Relaxed structures: Fm-3m PbTe(100) on I4/mmm Ba2HfS4(001)

5 cells of PbTe(100) on 4 of Ba2HfS4(001), with [031] along [010]; the film is strained by −4.3% and −4.3% in the plane and +0.0% along its normal. The learned potential PET-MAD placed the film on the substrate, for up to three pairs of terminations. DFT then relaxed up to 6 Å on each side of the interface, with the rest of the substrate held and the rest of the film rigid, and the same atoms of each slab alone.

The interface (24 Ba, 12 Hf, 35 Pb, 48 S and 35 Te atoms), relaxed in r2SCAN+rVV10:
154
Lattice="9.8442 0 0 0 9.8442 0 0 0 57.6" pbc="T T F"
S 4.919 4.919 6.992
S 9.841 4.919 6.992
S 4.919 9.841 6.992
S 9.841 9.841 6.992
Ba 2.464 2.459 7.411
Ba 7.386 2.459 7.411
Ba 2.464 7.381 7.411
Ba 7.386 7.381 7.411
Hf 0.001 4.92 9.511
Hf 4.923 4.92 9.511
Hf 0.001 9.842 9.511
Hf 4.923 9.842 9.511
S 0.004 2.459 9.551
S 4.926 2.459 9.551
S 2.462 4.919 9.551
S 7.384 4.919 9.551
S 0.004 7.381 9.551
S 4.926 7.381 9.551
S 2.462 9.841 9.551
S 7.384 9.841 9.551
Ba 2.461 2.461 11.785
Ba 7.383 2.461 11.785
Ba 2.461 7.383 11.785
Ba 7.383 7.383 11.785
S 0 0 12.104
S 4.922 0 12.104
S 0 4.922 12.104
S 4.922 4.922 12.104
S 2.461 2.461 14.86
S 7.383 2.461 14.86
S 2.461 7.383 14.86
S 7.383 7.383 14.86
Ba 0 0 15.178
Ba 4.922 0 15.178
Ba 0 4.922 15.178
Ba 4.922 4.922 15.178
S 2.461 0 17.416
S 7.383 0 17.416
S 0 2.461 17.416
Hf 2.461 2.461 17.416
S 4.922 2.461 17.416
Hf 7.383 2.461 17.416
S 2.461 4.922 17.416
S 7.383 4.922 17.416
S 0 7.383 17.416
Hf 2.461 7.383 17.416
S 4.922 7.383 17.416
Hf 7.383 7.383 17.416
Ba 0 0 19.654
Ba 4.922 0 19.654
Ba 0 4.922 19.654
Ba 4.922 4.922 19.654
S 2.461 2.461 19.973
S 7.383 2.461 19.973
S 2.461 7.383 19.973
S 7.383 7.383 19.973
S 0 0 22.728
S 4.922 0 22.728
S 0 4.922 22.728
S 4.922 4.922 22.728
Ba 2.461 2.461 23.047
Ba 7.383 2.461 23.047
Ba 2.461 7.383 23.047
Ba 7.383 7.383 23.047
S 7.353 0.022 25.244
S 7.413 4.901 25.244
S 0.016 7.413 25.246
S 4.907 7.354 25.241
S 2.434 0.013 25.344
Hf 9.814 0.02 25.302
S 4.904 2.434 25.348
S 0.02 2.489 25.343
S 2.489 4.908 25.346
Hf 4.953 4.902 25.301
Hf 0.021 4.953 25.301
Hf 4.903 9.814 25.302
Ba 7.382 7.387 27.424
Ba 2.461 2.452 27.538
Ba 7.387 2.468 27.53
Ba 2.468 7.376 27.531
S 9.65 0.046 27.84
S 5.113 4.889 27.841
S 0.038 5.112 27.84
S 4.881 9.65 27.841
Pb 8.51 0.411 30.836
Pb 6.227 4.554 30.828
Pb 0.376 6.264 30.828
Pb 4.519 8.547 30.842
Te 5.455 1.589 30.936
Te 9.278 3.384 30.95
Te 3.346 5.499 30.943
Te 7.371 7.406 30.948
Te 1.551 9.322 30.944
Pb 2.444 2.489 31.295
Te 8.378 0.493 34.104
Pb 5.457 1.523 34.108
Pb 9.279 3.454 34.115
Te 6.359 4.482 34.107
Pb 3.413 5.499 34.114
Te 0.453 6.4 34.102
Te 4.442 8.42 34.11
Pb 1.481 9.321 34.11
Pb 7.37 7.409 34.223
Te 2.447 2.488 34.273
Pb 8.353 0.52 37.44
Te 5.4 1.505 37.44
Pb 2.447 2.489 37.44
Te 9.338 3.473 37.44
Pb 6.384 4.458 37.44
Te 3.431 5.442 37.44
Pb 0.478 6.427 37.44
Te 7.369 7.411 37.44
Pb 4.415 8.396 37.44
Te 1.462 9.38 37.44
Te 8.353 0.52 40.693
Pb 5.4 1.505 40.693
Te 2.447 2.489 40.693
Pb 9.338 3.473 40.693
Te 6.384 4.458 40.693
Pb 3.431 5.442 40.693
Te 0.478 6.427 40.693
Pb 7.369 7.411 40.693
Te 4.415 8.396 40.693
Pb 1.462 9.38 40.693
Pb 8.353 0.52 43.946
Te 5.4 1.505 43.946
Pb 2.447 2.489 43.946
Te 9.338 3.473 43.946
Pb 6.384 4.458 43.946
Te 3.431 5.442 43.946
Pb 0.478 6.427 43.946
Te 7.369 7.411 43.946
Pb 4.415 8.396 43.946
Te 1.462 9.38 43.946
Te 8.356 0.516 47.177
Te 2.45 2.485 47.177
Te 6.387 4.454 47.177
Te 0.481 6.422 47.177
Te 4.418 8.391 47.177
Pb 5.404 1.501 47.397
Pb 9.342 3.47 47.397
Pb 3.435 5.439 47.397
Pb 7.373 7.407 47.397
Pb 1.467 9.376 47.397
Pb 8.355 0.525 50.272
Pb 2.448 2.494 50.272
Pb 6.386 4.463 50.272
Pb 0.479 6.432 50.272
Pb 4.417 8.401 50.272
Te 5.399 1.508 50.584
Te 9.336 3.476 50.584
Te 3.43 5.445 50.584
Te 7.368 7.414 50.584
Te 1.461 9.383 50.584

The strained slab of Fm-3m PbTe(100) alone (35 Pb and 35 Te atoms), relaxed in r2SCAN+rVV10:
70
Lattice="9.8442 0 0 0 9.8442 0 0 0 33.6" pbc="T T F"
Te 5.395 1.515 6.914
Te 9.334 3.484 6.913
Te 3.428 5.452 6.914
Te 7.364 7.421 6.916
Te 1.459 9.389 6.914
Pb 8.354 0.532 7.209
Pb 2.447 2.501 7.209
Pb 6.384 4.471 7.209
Pb 0.478 6.44 7.21
Pb 4.415 8.408 7.21
Pb 5.398 1.511 10.1
Pb 9.334 3.479 10.099
Pb 3.429 5.449 10.099
Pb 7.367 7.417 10.101
Pb 1.46 9.385 10.099
Te 8.349 0.525 10.312
Te 2.442 2.495 10.311
Te 6.38 4.464 10.31
Te 0.473 6.431 10.311
Te 4.412 8.401 10.31
Pb 8.348 0.529 13.543
Te 5.395 1.513 13.543
Pb 2.441 2.497 13.543
Te 9.332 3.482 13.543
Pb 6.379 4.466 13.543
Te 3.426 5.451 13.543
Pb 0.472 6.435 13.543
Te 7.364 7.419 13.543
Pb 4.41 8.404 13.543
Te 1.457 9.388 13.543
Te 8.348 0.529 16.796
Pb 5.395 1.513 16.796
Te 2.441 2.497 16.796
Pb 9.332 3.482 16.796
Te 6.379 4.466 16.796
Pb 3.426 5.451 16.796
Te 0.472 6.435 16.796
Pb 7.364 7.419 16.796
Te 4.41 8.404 16.796
Pb 1.457 9.388 16.796
Pb 8.348 0.529 20.049
Te 5.395 1.513 20.049
Pb 2.441 2.497 20.049
Te 9.332 3.482 20.049
Pb 6.379 4.466 20.049
Te 3.426 5.451 20.049
Pb 0.472 6.435 20.049
Te 7.364 7.419 20.049
Pb 4.41 8.404 20.049
Te 1.457 9.388 20.049
Te 8.351 0.524 23.28
Te 2.444 2.493 23.28
Te 6.382 4.462 23.28
Te 0.476 6.431 23.28
Te 4.413 8.4 23.28
Pb 5.399 1.509 23.5
Pb 9.337 3.478 23.5
Pb 3.43 5.447 23.5
Pb 7.368 7.416 23.5
Pb 1.461 9.384 23.5
Pb 8.35 0.534 26.375
Pb 2.443 2.503 26.375
Pb 6.381 4.471 26.375
Pb 0.474 6.44 26.375
Pb 4.412 8.409 26.375
Te 5.394 1.516 26.687
Te 9.331 3.485 26.687
Te 3.425 5.454 26.687
Te 7.362 7.422 26.687
Te 1.456 9.391 26.687
